Relaxed structures from a DFT study of an N dangling bond (backed by two Al and one Ga) near the interface of Si3N4 on the polar faces of Al0.25Ga0.75N

They can include metastable forms and reference structures, such as a clean host or a free molecule. Learned potentials proposed many of the starting structures, and made any amorphous part.

A reaction's end (Al20Ga55H23N146Si50), relaxed in r2SCAN:
294
Lattice="11.4786 0 0 -0.4415 11.4701 0 -0.3003 -0.2072 23.7841" pbc="T T T"
H 7.29 10.327 0.02
N 10.204 1.204 0.478
N 0.045 6.64 0.541
N 9.177 4.414 0.68
N 6.992 1.986 0.783
N 3.835 2.721 0.836
N 0.751 3.531 0.84
N 6.091 5.033 0.768
N 10.563 9.688 0.848
N 4.305 11.083 0.776
N 3.103 5.812 0.946
N 8.307 7.377 0.919
N 5.246 8.049 0.911
N 2.127 8.906 0.864
N 1.642 0.436 1.022
N 7.473 10.429 1.008
Ga 8.744 2.503 1.242
Ga 10.141 7.863 1.339
Al 9.251 10.977 1.325
Ga 6.539 0.282 1.422
Al 0.4 1.698 1.376
Ga 5.692 3.196 1.398
Ga 10.953 4.882 1.4
Ga 7.837 5.578 1.444
Ga 1.793 7.054 1.382
Al 0.84 10.191 1.449
Ga 3.377 0.907 1.456
Ga 2.581 4.104 1.459
Al 4.765 6.275 1.45
Ga 6.99 8.639 1.542
Ga 3.906 9.337 1.503
N 9.228 10.946 3.241
N 0.352 1.769 3.287
N 8.79 2.521 3.252
N 10.965 4.854 3.313
N 10.103 7.847 3.298
N 0.861 10.079 3.348
N 6.529 0.211 3.37
N 3.5 0.962 3.398
N 5.663 3.327 3.356
N 2.577 4.062 3.406
N 7.826 5.553 3.367
N 4.826 6.334 3.373
N 1.737 7.117 3.378
N 3.9 9.326 3.427
N 6.95 8.619 3.451
Ga 1.685 0.456 3.921
Ga 6.998 2.019 3.932
Al 3.044 5.834 3.928
Ga 10.544 9.654 3.94
Ga 10.094 1.25 3.951
Ga 3.906 2.763 3.994
Ga 0.805 3.529 3.973
Ga 9.203 4.292 3.952
Al 6.089 5.062 3.974
Ga -0.032 6.615 3.996
Ga 8.333 7.347 3.978
Al 5.219 8.083 4.016
Al 2.14 8.859 4.006
Ga 7.456 10.44 3.972
Ga 4.349 11.148 4.042
N 1.695 0.466 5.896
N 10.096 1.232 5.901
N 6.988 1.962 5.903
N 3.897 2.756 5.935
N 0.776 3.55 5.926
N 9.254 4.304 5.902
N 6.108 5.047 5.859
N 3 5.848 5.853
N -0.03 6.562 5.946
N 8.336 7.364 5.914
N 5.193 8.133 5.895
N 2.167 8.855 5.905
N 10.535 9.656 5.889
N 7.423 10.46 5.923
N 4.371 11.133 5.991
Al 6.549 0.217 6.535
Ga 8.761 2.504 6.516
Ga 5.671 3.263 6.536
Ga 2.571 4.056 6.528
Al 10.983 4.806 6.526
Ga 7.874 5.561 6.498
Ga 4.776 6.323 6.52
Al 1.723 7.099 6.496
Ga 10.114 7.877 6.536
Ga 6.978 8.647 6.507
Al 3.896 9.369 6.528
Ga 9.211 10.92 6.548
Ga 3.454 0.968 6.566
Ga 0.386 1.743 6.562
Ga 0.833 10.151 6.552
N 6.538 0.218 8.438
N 10.992 4.793 8.421
N 7.827 5.556 8.433
N 1.727 7.098 8.384
N 6.946 8.628 8.45
N 3.924 9.332 8.416
N 3.423 1.004 8.529
N 0.419 1.703 8.532
N 8.758 2.505 8.457
N 5.632 3.286 8.493
N 2.612 4.009 8.488
N 4.829 6.317 8.478
N 10.107 7.913 8.476
N 0.847 10.195 8.525
N 9.213 10.917 8.498
Ga 9.2 4.314 9.03
Ga -0.038 6.605 9.029
Ga 8.316 7.362 9.016
Al 5.223 8.092 9.031
Ga 10.088 1.238 9.113
Ga 6.981 2.001 9.095
Al 3.9 2.759 9.106
Ga 0.842 3.519 9.136
Al 6.108 5.035 9.052
Ga 3.022 5.817 9.093
Ga 2.155 8.86 9.114
Ga 7.429 10.411 9.087
Ga 4.31 11.137 9.068
Al 1.719 0.456 9.172
Ga 10.56 9.696 9.192
N 6.128 5.002 10.944
N 8.343 7.382 10.924
N 5.21 8.088 10.916
N 3.903 2.766 11.005
N 9.194 4.314 10.952
N 2.965 5.843 11.039
N -0.017 6.643 10.95
N 7.431 10.412 11.047
N 4.262 11.051 11.007
N 1.688 0.456 11.098
N 10.069 1.297 11.056
N 7.039 1.982 11.065
N 0.818 3.496 11.134
N 2.18 8.807 11.081
N 10.559 9.756 11.211
Ga 10.966 4.867 11.526
Ga 6.465 0.168 11.591
Al 8.786 2.58 11.579
Ga 5.67 3.231 11.633
Ga 7.86 5.621 11.581
Ga 4.783 6.273 11.556
Ga 10.098 7.902 11.602
Ga 6.982 8.598 11.562
Al 3.928 9.269 11.607
Ga 3.477 0.97 11.714
Al 0.352 1.708 11.657
Al 1.67 7.072 11.676
Ga 2.604 4.059 11.784
Ga 9.131 11.027 11.759
Ga 0.944 10.118 11.869
H 0.226 1.511 13.234
H 3.726 1.128 13.292
N 6.092 0.008 13.421
N 8.939 2.946 13.384
N 6.976 8.282 13.447
N 10.79 5.2 13.451
N 8.07 5.769 13.495
N 5.005 6.111 13.453
N 1.392 7.151 13.547
N 9.989 7.816 13.494
N 4.056 8.694 13.555
N 5.575 3.144 13.726
N 2.951 4.277 13.658
N 9.02 -0.002 13.801
N 1.577 9.832 13.811
H 6.548 3.395 13.943
H -0.019 4.534 13.87
Si 9.144 4.565 13.933
H 4.259 9.628 13.95
Si 8.39 7.413 14.001
Si 5.486 7.619 14.041
Si -0.216 6.839 14.112
Si 4.554 4.657 14.212
H 0.443 2.654 14.293
Si 2.382 8.343 14.313
Si 5.602 1.344 14.445
H 9.321 10.974 14.353
Si 6.956 11.184 14.483
Si 8.836 1.723 14.563
N 0.55 3.391 15.003
N 7.258 1.385 15.143
Si 2.172 3.9 15.12
Si 0.897 10.607 15.102
N 1.528 0.809 15.372
N 10.671 10.653 15.517
N 9.198 4.321 15.602
N 3.37 2.742 15.708
N 8.455 7.847 15.707
N 4.656 0.467 15.768
N 10.093 1.839 15.763
N 5.685 7.655 15.752
N 6.588 10.177 15.786
N 4.709 4.839 15.944
N -0.387 6.785 15.863
Si 10.613 3.459 16.026
N 2.805 8.044 16.003
Si -0.102 0.811 16.125
Si 3.022 1.181 16.142
H 9.036 5.113 16.208
N 1.949 5.255 16.247
Si 7.032 8.587 16.292
Si 9.797 7.575 16.735
Si 4.369 7.929 16.746
N 1.279 10.021 16.744
Si 4.539 3.349 16.839
Si 5.266 10.866 16.773
H 6.425 2.07 16.924
Si 0.498 5.752 17.002
Si 3.443 5.396 17.053
Si -0.373 10.199 17.138
Si 2.507 9.165 17.442
N 4.242 9.578 17.378
N 11.072 4.209 17.468
N 5.699 2.373 17.581
H 6.808 6.043 17.693
N -0.152 0.318 17.846
N 2.591 1.355 17.79
N 10.28 8.914 17.76
N 9.395 6.431 17.938
N 6.849 0.124 18.026
N 4.055 6.702 17.951
N 7.079 8.766 18.006
N 3.493 4.007 18.055
H 2.026 0.621 18.19
N 0.602 6.751 18.438
H 8.748 2.14 18.493
Si 7.926 5.99 18.648
Si 7.364 10.361 18.729
Si 2.669 2.735 18.794
Si 10.061 3.886 18.907
Si 5.918 1.282 19.008
N 9.641 2.206 18.976
N 8.354 4.428 19.198
Si 10.565 6.512 19.221
N 2.127 8.841 19.177
Si 10.358 0.682 19.265
N 8.969 10.671 19.343
Si 10.094 9.289 19.453
Si 6.5 8.125 19.571
Si 4.273 6.281 19.674
N 4.982 -0.054 19.809
N 1.294 3.031 19.824
Si 1.606 7.271 19.786
N 10.928 4.98 19.932
N 3.805 2.308 19.987
N 5.423 4.907 20.021
N 2.561 5.863 20.129
N 7.498 6.862 20.101
N 4.894 7.924 20.125
N 6.398 2.481 20.232
N 9.897 7.776 20.163
N 6.638 9.755 20.172
Si 7.109 4.048 20.296
N -0.025 9.904 20.332
N 2.142 0.323 20.361
Si 1.721 10.066 20.405
Si 1.123 4.658 20.469
Si 4.892 3.374 20.613
Si 3.773 0.744 20.651
Si 4.782 9.74 20.653
Si 1.123 1.597 20.904
H -0.395 10.698 20.871
N 10.984 0.933 20.991
Si 8.695 7.378 21.32
H 0.137 8.227 21.348
N 0.701 7.38 21.409
N 3.144 9.882 21.512
Si 7.261 10.095 21.77
N 8.368 0.285 22.015
N 7.348 4.326 22.036
N 0.775 4.834 22.186
N 9.55 6.036 22.216
N 8.21 8.75 22.176
H 7.563 0.831 22.344
N 4.065 0.941 22.334
N 4.507 3.65 22.271
N 5.532 10.15 22.261
Si 9.808 1.258 22.369
N 1.66 2.289 22.4
N 10.108 3.039 22.378
H 5.47 6.146 22.395
Si -0.16 6.25 22.502
H 0.546 10.144 22.558
Si 8.959 4.41 22.688
Si 5.764 4.756 22.798
Si 4.05 10.827 22.807
Si 3.422 2.415 22.899
Si 0.368 3.353 22.899
H 0.717 10.746 22.982
H 1.891 8.686 23.626
H 10.223 9.461 23.609
H 7.953 7.331 23.692
H 4.973 7.902 23.674

A reaction's end (Al20Ga55H23N146Si50), relaxed in r2SCAN:
294
Lattice="11.4786 0 0 -0.4415 11.4701 0 -0.3003 -0.2072 23.7841" pbc="T T T"
H 7.291 10.326 0.019
N 10.203 1.204 0.478
N 0.044 6.64 0.54
N 9.177 4.414 0.679
N 6.992 1.986 0.782
N 3.834 2.721 0.836
N 0.75 3.53 0.84
N 6.091 5.033 0.767
N 10.562 9.688 0.848
N 4.304 11.083 0.775
N 3.102 5.812 0.946
N 8.306 7.377 0.918
N 5.245 8.048 0.91
N 2.126 8.906 0.863
N 1.641 0.436 1.022
N 7.472 10.429 1.007
Ga 8.743 2.503 1.241
Ga 10.141 7.862 1.339
Al 9.251 10.977 1.325
Ga 6.539 0.282 1.421
Al 0.399 1.698 1.376
Ga 5.691 3.195 1.398
Ga 10.953 4.882 1.4
Ga 7.837 5.578 1.444
Al 4.765 6.275 1.45
Ga 1.793 7.054 1.381
Al 0.839 10.191 1.448
Ga 3.377 0.906 1.456
Ga 2.58 4.104 1.458
Ga 6.989 8.638 1.542
Ga 3.906 9.336 1.502
N 9.228 10.945 3.241
N 0.351 1.769 3.287
N 8.789 2.521 3.252
N 10.965 4.854 3.312
N 10.103 7.847 3.298
N 0.861 10.079 3.347
N 6.529 0.211 3.37
N 3.499 0.962 3.398
N 5.663 3.327 3.356
N 2.577 4.061 3.406
N 7.826 5.553 3.367
N 4.825 6.334 3.372
N 1.737 7.116 3.377
N 3.899 9.326 3.426
N 6.949 8.618 3.45
Ga 1.685 0.456 3.92
Ga 6.997 2.018 3.931
Al 3.043 5.833 3.928
Ga 10.544 9.654 3.939
Ga 10.094 1.25 3.951
Ga 3.905 2.762 3.994
Ga 0.805 3.529 3.973
Ga 9.202 4.292 3.951
Al 6.089 5.062 3.973
Ga -0.032 6.615 3.996
Ga 8.332 7.347 3.978
Al 5.218 8.082 4.016
Al 2.14 8.859 4.005
Ga 7.455 10.439 3.971
Ga 4.349 11.148 4.041
N 1.694 0.466 5.895
N 10.096 1.232 5.901
N 6.988 1.961 5.902
N 3.896 2.756 5.934
N 0.776 3.55 5.926
N 9.253 4.304 5.901
N 6.107 5.046 5.858
N 3 5.847 5.852
N -0.03 6.562 5.946
N 8.336 7.364 5.914
N 5.193 8.133 5.895
N 2.166 8.855 5.904
N 10.535 9.655 5.888
N 7.422 10.459 5.923
N 4.371 11.132 5.991
Al 6.548 0.217 6.535
Ga 8.761 2.504 6.516
Ga 5.671 3.263 6.536
Ga 2.57 4.056 6.528
Al 10.982 4.806 6.526
Ga 7.874 5.561 6.498
Ga 4.775 6.323 6.519
Al 1.722 7.098 6.496
Ga 10.113 7.877 6.535
Ga 6.978 8.647 6.506
Al 3.895 9.368 6.528
Ga 9.21 10.92 6.547
Ga 3.454 0.968 6.566
Ga 0.386 1.742 6.561
Ga 0.833 10.15 6.552
N 6.538 0.218 8.437
N 10.992 4.792 8.42
N 7.827 5.555 8.433
N 1.727 7.097 8.384
N 6.946 8.628 8.449
N 3.923 9.331 8.416
N 3.423 1.004 8.528
N 0.418 1.702 8.532
N 8.757 2.504 8.457
N 5.632 3.286 8.493
N 2.612 4.008 8.487
N 4.828 6.317 8.477
N 10.107 7.913 8.476
N 0.847 10.194 8.525
N 9.212 10.917 8.497
Ga 9.199 4.314 9.03
Ga -0.038 6.604 9.029
Ga 8.315 7.361 9.016
Al 5.223 8.092 9.031
Ga 10.088 1.238 9.112
Ga 6.981 2 9.095
Al 3.899 2.759 9.105
Ga 0.842 3.519 9.135
Al 6.107 5.034 9.051
Ga 3.022 5.816 9.092
Ga 2.154 8.859 9.114
Ga 7.428 10.41 9.086
Ga 4.309 11.136 9.067
Al 1.719 0.456 9.172
Ga 10.56 9.695 9.192
N 6.128 5.002 10.944
N 8.343 7.381 10.923
N 5.21 8.088 10.916
N 3.903 2.766 11.004
N 9.194 4.313 10.951
N 2.965 5.842 11.038
N -0.017 6.643 10.95
N 7.43 10.412 11.046
N 4.262 11.05 11.007
N 1.688 0.456 11.097
N 10.069 1.296 11.056
N 7.038 1.981 11.065
N 0.818 3.496 11.134
N 2.179 8.806 11.08
N 10.558 9.756 11.21
Ga 10.966 4.867 11.526
Ga 6.464 0.168 11.59
Al 8.785 2.579 11.578
Ga 5.67 3.231 11.632
Ga 7.86 5.62 11.581
Ga 4.783 6.273 11.556
Ga 10.098 7.902 11.602
Ga 6.982 8.597 11.561
Al 3.928 9.268 11.607
Ga 3.476 0.97 11.713
Al 0.351 1.708 11.656
Al 1.669 7.071 11.675
Ga 2.603 4.058 11.784
Ga 9.13 11.026 11.758
Ga 0.944 10.117 11.868
H 0.225 1.511 13.234
H 3.726 1.127 13.291
N 6.092 0.007 13.421
N 8.938 2.945 13.383
N 6.976 8.282 13.447
N 10.79 5.199 13.45
N 8.07 5.768 13.495
N 5.005 6.11 13.453
N 1.392 7.151 13.546
N 9.989 7.815 13.494
N 4.056 8.693 13.554
N 5.575 3.144 13.726
N 2.951 4.276 13.657
N 9.02 -0.003 13.8
N 1.577 9.832 13.811
H 6.548 3.394 13.942
H -0.019 4.533 13.87
Si 9.144 4.565 13.933
H 4.259 9.627 13.949
Si 8.39 7.412 14.001
Si 5.486 7.619 14.04
Si -0.216 6.839 14.112
Si 4.554 4.657 14.211
H 0.442 2.654 14.292
Si 2.381 8.342 14.313
Si 5.602 1.343 14.445
H 9.321 10.973 14.352
Si 6.955 11.183 14.482
Si 8.836 1.722 14.562
N 0.55 3.39 15.003
N 7.258 1.385 15.143
Si 2.171 3.899 15.119
Si 0.896 10.606 15.102
N 1.527 0.808 15.371
N 10.67 10.652 15.517
N 9.198 4.32 15.601
N 3.37 2.741 15.708
N 8.455 7.847 15.707
N 4.656 0.467 15.768
N 10.092 1.838 15.762
N 5.685 7.654 15.752
N 6.588 10.176 15.785
N 4.708 4.838 15.943
N -0.387 6.785 15.863
Si 10.613 3.458 16.026
N 2.805 8.044 16.003
Si -0.102 0.811 16.125
Si 3.022 1.18 16.142
H 9.036 5.113 16.208
N 1.949 5.254 16.246
Si 7.031 8.586 16.291
Si 9.797 7.574 16.735
Si 4.369 7.928 16.746
N 1.278 10.02 16.744
Si 4.539 3.348 16.838
Si 5.265 10.865 16.773
H 6.424 2.069 16.923
Si 0.497 5.751 17.002
Si 3.442 5.395 17.052
Si -0.374 10.199 17.138
Si 2.506 9.164 17.442
N 4.242 9.577 17.378
N 11.072 4.209 17.467
N 5.699 2.372 17.58
H 6.807 6.042 17.692
N -0.153 0.317 17.846
N 2.59 1.354 17.789
N 10.28 8.913 17.76
N 9.395 6.43 17.938
N 6.848 0.123 18.026
N 4.055 6.701 17.951
N 7.078 8.765 18.005
N 3.493 4.006 18.055
H 2.024 0.621 18.189
N 0.602 6.75 18.438
H 8.747 2.14 18.494
Si 7.926 5.99 18.647
Si 7.363 10.361 18.729
Si 2.669 2.735 18.794
Si 10.061 3.886 18.906
Si 5.917 1.281 19.007
N 9.641 2.205 18.976
N 8.354 4.427 19.198
Si 10.565 6.511 19.221
N 2.127 8.84 19.176
Si 10.358 0.681 19.264
N 8.969 10.67 19.343
Si 10.094 9.289 19.453
Si 6.5 8.124 19.57
Si 4.273 6.28 19.674
N 4.981 -0.055 19.809
N 1.293 3.03 19.824
Si 1.606 7.271 19.785
N 10.928 4.979 19.931
N 3.804 2.308 19.986
N 5.423 4.906 20.021
N 2.561 5.862 20.128
N 7.498 6.862 20.1
N 4.894 7.923 20.125
N 6.397 2.48 20.232
N 9.896 7.775 20.162
N 6.638 9.755 20.171
Si 7.109 4.047 20.296
N -0.025 9.903 20.332
N 2.141 0.322 20.36
Si 1.72 10.065 20.405
Si 1.123 4.657 20.469
Si 4.892 3.373 20.613
Si 3.773 0.743 20.651
Si 4.781 9.739 20.653
Si 1.122 1.596 20.904
H -0.394 10.697 20.871
N 10.983 0.932 20.991
Si 8.695 7.378 21.319
H 0.139 8.228 21.348
N 0.701 7.38 21.409
N 3.144 9.881 21.511
Si 7.26 10.095 21.77
N 8.367 0.284 22.014
N 7.348 4.325 22.035
N 0.775 4.833 22.185
N 9.549 6.035 22.215
N 8.208 8.749 22.176
H 7.562 0.83 22.344
N 4.065 0.941 22.333
N 4.507 3.649 22.271
N 5.531 10.149 22.261
Si 9.807 1.257 22.369
N 1.659 2.288 22.4
N 10.107 3.038 22.377
H 5.469 6.145 22.394
Si -0.16 6.249 22.502
H 0.54 10.143 22.56
Si 8.958 4.41 22.687
Si 5.763 4.755 22.797
Si 4.05 10.826 22.807
Si 3.421 2.414 22.899
Si 0.368 3.353 22.899
H 0.715 10.744 22.984
H 1.891 8.686 23.625
H 10.222 9.461 23.609
H 7.952 7.33 23.691
H 4.973 7.902 23.674

A reaction's end (Al20Ga55H23N146Si50), relaxed in r2SCAN:
294
Lattice="11.4786 0 0 -0.4415 11.4701 0 -0.3003 -0.2072 23.7841" pbc="T T T"
H 7.304 10.401 0.042
N 0.044 6.624 0.538
N 9.179 4.399 0.688
N 6.96 1.985 0.823
N 3.807 2.712 0.821
N 0.752 3.497 0.837
N 6.085 5.019 0.777
N 4.29 11.079 0.774
N 3.092 5.8 0.95
N 8.299 7.354 0.929
N 5.223 8.037 0.915
N 2.095 8.91 0.876
N 10.529 9.704 0.893
N 1.597 0.431 1.017
N 7.464 10.412 1.038
N 10.077 1.236 1.05
Ga 8.714 2.456 1.368
Ga 5.661 3.179 1.422
Ga 10.95 4.835 1.412
Ga 1.788 7.047 1.393
Ga 10.154 7.845 1.356
Ga 6.526 0.283 1.462
Ga 3.329 0.9 1.457
Al 0.327 1.669 1.475
Ga 2.558 4.089 1.464
Ga 7.839 5.539 1.475
Al 4.753 6.26 1.462
Ga 6.966 8.625 1.549
Ga 3.884 9.335 1.509
Al 0.821 10.206 1.494
Al 9.218 11.01 1.503
N 10.957 4.833 3.327
N 10.101 7.828 3.305
N 6.52 0.198 3.407
N 3.491 0.952 3.404
N 0.383 1.764 3.388
N 8.729 2.544 3.386
N 5.637 3.321 3.379
N 2.569 4.058 3.415
N 7.817 5.545 3.391
N 4.817 6.323 3.381
N 1.731 7.107 3.387
N 3.89 9.317 3.433
N 0.853 10.072 3.386
N 9.199 10.876 3.386
N 6.935 8.599 3.456
Ga 10.078 1.246 3.947
Al 3.038 5.822 3.939
Ga 1.688 0.448 3.972
Ga 6.967 2.015 3.989
Ga 3.887 2.753 4.009
Ga 0.808 3.523 4.014
Ga 9.192 4.292 4.005
Al 6.078 5.051 3.992
Ga -0.036 6.593 4.006
Ga 8.324 7.339 3.99
Al 5.208 8.07 4.025
Al 2.135 8.849 4.023
Ga 10.545 9.625 3.997
Ga 7.428 10.413 4.031
Ga 4.336 11.141 4.056
N 1.701 0.451 5.939
N 10.095 1.225 5.927
N 9.257 4.31 5.949
N 6.107 5.039 5.876
N 3.001 5.838 5.864
N 8.337 7.359 5.926
N 5.192 8.124 5.905
N 2.171 8.843 5.921
N 10.546 9.636 5.936
N 6.97 1.95 5.953
N 3.89 2.747 5.952
N 0.779 3.55 5.963
N -0.028 6.553 5.958
N 7.408 10.445 5.972
N 4.365 11.123 6.008
Ga 8.761 2.495 6.526
Ga 2.572 4.049 6.548
Ga 7.872 5.558 6.517
Ga 4.775 6.316 6.53
Al 1.724 7.088 6.505
Ga 6.976 8.633 6.528
Al 3.897 9.36 6.54
Al 6.538 0.206 6.565
Ga 3.456 0.96 6.59
Ga 0.382 1.733 6.574
Ga 5.662 3.258 6.558
Al 10.987 4.803 6.554
Ga 10.115 7.861 6.558
Ga 0.841 10.137 6.581
Ga 9.212 10.915 6.557
N 11.003 4.789 8.445
N 7.832 5.554 8.45
N 1.735 7.089 8.392
N 3.934 9.324 8.428
N 6.539 0.209 8.463
N 8.763 2.5 8.473
N 5.635 3.284 8.512
N 2.622 4.003 8.505
N 4.836 6.313 8.488
N 10.115 7.901 8.496
N 6.955 8.616 8.467
N 9.221 10.909 8.511
N 3.433 0.999 8.551
N 0.429 1.697 8.551
N 0.861 10.186 8.551
Ga 9.207 4.31 9.034
Ga -0.027 6.599 9.042
Ga 8.325 7.354 9.031
Al 5.233 8.086 9.04
Ga 10.097 1.232 9.115
Ga 6.988 1.995 9.098
Al 3.908 2.753 9.12
Ga 0.852 3.512 9.146
Al 6.116 5.031 9.06
Ga 3.032 5.811 9.098
Ga 2.168 8.848 9.12
Ga 7.438 10.402 9.09
Ga 4.315 11.128 9.083
Al 1.729 0.452 9.187
Ga 10.569 9.689 9.197
N 8.362 7.379 10.937
N 5.231 8.087 10.923
N 3.918 2.761 11.017
N 9.209 4.316 10.955
N 6.146 4.999 10.95
N 2.985 5.839 11.042
N 0.003 6.64 10.961
N 7.449 10.407 11.048
N 4.275 11.044 11.022
N 1.707 0.456 11.119
N 10.084 1.295 11.06
N 7.052 1.976 11.067
N 0.836 3.495 11.146
N 2.203 8.794 11.081
N 10.578 9.753 11.216
Ga 10.982 4.864 11.525
Ga 6.484 0.161 11.585
Al 8.798 2.58 11.566
Ga 5.689 3.228 11.628
Ga 7.876 5.618 11.588
Ga 4.803 6.274 11.552
Ga 10.119 7.9 11.603
Ga 7.004 8.597 11.565
Al 3.947 9.263 11.613
Ga 3.499 0.968 11.724
Al 0.364 1.709 11.661
Al 1.691 7.064 11.676
Ga 2.624 4.058 11.783
Ga 9.148 11.023 11.751
Ga 0.968 10.108 11.854
H 0.221 1.533 13.239
H 3.802 1.145 13.303
N 6.119 -0.006 13.416
N 8.942 2.955 13.367
N 5.046 6.116 13.442
N 10.813 5.197 13.454
N 8.096 5.774 13.505
N 10.023 7.815 13.496
N 7.014 8.292 13.454
N 2.993 4.288 13.65
N 1.426 7.136 13.55
N 4.099 8.681 13.556
N 5.614 3.146 13.716
N 9.041 -0.006 13.78
N 1.656 9.814 13.772
H 6.59 3.39 13.923
H 0.01 4.535 13.862
Si 9.165 4.564 13.93
H 4.291 9.619 13.946
Si 8.425 7.417 14.001
Si 5.527 7.619 14.036
Si -0.185 6.836 14.108
Si 4.601 4.662 14.193
H 0.495 2.68 14.264
Si 2.428 8.323 14.303
H 9.354 10.972 14.316
Si 5.627 1.341 14.421
Si 8.859 1.721 14.529
Si 6.984 11.181 14.473
N 0.606 3.392 15
Si 0.979 10.6 15.047
N 7.288 1.383 15.127
Si 2.224 3.912 15.113
N 1.603 0.806 15.291
N 10.743 10.637 15.411
N 9.227 4.309 15.6
N 10.146 1.839 15.685
N 3.43 2.758 15.694
N 5.72 7.659 15.75
N 8.494 7.858 15.709
N 4.694 0.471 15.756
N 6.624 10.183 15.787
N 4.769 4.86 15.92
N -0.347 6.791 15.86
Si -0.038 0.809 15.992
Si 10.656 3.456 16.003
N 2.841 8.037 16.002
Si 3.071 1.193 16.104
H 9.086 5.116 16.193
N 2.004 5.259 16.248
Si 7.064 8.593 16.281
Si 9.841 7.586 16.73
Si 4.406 7.942 16.742
N 1.326 10.032 16.701
Si 4.615 3.368 16.807
Si 5.296 10.875 16.765
H 6.481 2.059 16.9
Si 3.508 5.413 17.033
Si 0.547 5.758 16.989
Si -0.336 10.206 17.047
N -0.368 4.234 17.436
Si 2.535 9.174 17.429
N 4.269 9.587 17.372
N 5.768 2.389 17.556
N -0.105 0.335 17.698
N 2.616 1.38 17.741
H 6.825 6.077 17.699
N 10.346 8.935 17.742
N 9.424 6.453 17.94
N 6.861 0.131 18.02
N 3.589 4.031 18.034
N 4.105 6.716 17.951
N 7.102 8.774 17.998
H 2.059 0.649 18.154
H 8.725 2.227 18.185
N 0.642 6.754 18.433
Si 7.95 6.015 18.641
N 9.584 2.244 18.728
Si 2.764 2.757 18.74
Si 7.402 10.38 18.7
Si 10.066 3.912 18.843
Si 10.366 0.757 19.021
Si 5.926 1.305 19
N 8.378 4.467 19.208
Si 10.608 6.514 19.212
N 2.131 8.863 19.175
N 9.018 10.715 19.249
Si 10.15 9.339 19.437
Si 6.523 8.153 19.552
Si 4.306 6.286 19.672
N 5.024 -0.085 19.809
N 1.43 3.097 19.773
Si 1.636 7.284 19.785
N 3.931 2.268 19.89
N 10.955 4.967 19.908
N 5.46 4.915 20.026
N 2.601 5.887 20.131
N 7.518 6.893 20.105
N 9.935 7.806 20.143
N 4.926 7.947 20.124
N 6.452 2.484 20.234
N 6.715 9.762 20.169
N 2.193 0.335 20.304
Si 7.141 4.054 20.299
N -0.014 9.933 20.427
Si 1.738 10.085 20.41
Si 1.169 4.673 20.46
Si 3.818 0.735 20.629
N 11.036 1.093 20.589
Si 4.935 3.371 20.608
Si 4.784 9.742 20.65
Si 1.177 1.647 20.768
H -0.351 10.819 20.819
Si 8.752 7.31 21.261
N 0.719 7.365 21.406
H 0.176 8.228 21.377
N 3.152 9.884 21.525
Si 7.233 10.217 21.741
N 8.456 0.309 21.969
N 7.361 4.32 22.041
Si 10.017 1.185 22.059
N 8.224 8.781 22.136
N 0.779 4.803 22.176
N 9.561 6.021 22.201
N 5.548 10.186 22.247
H 7.711 0.94 22.286
N 4.084 0.95 22.309
N 1.663 2.271 22.326
N 4.501 3.643 22.251
N 10.13 2.963 22.374
H 5.486 6.129 22.402
Si -0.133 6.226 22.51
Si 8.966 4.338 22.709
Si 5.766 4.736 22.81
Si 4.048 10.844 22.816
H 10.966 0.417 22.87
Si 3.406 2.406 22.886
Si 0.377 3.302 22.895
H 8.714 8.882 23.016
H 1.854 8.702 23.638
H 7.909 7.138 23.701
H 4.94 7.877 23.678
H 10.345 9.627 23.669
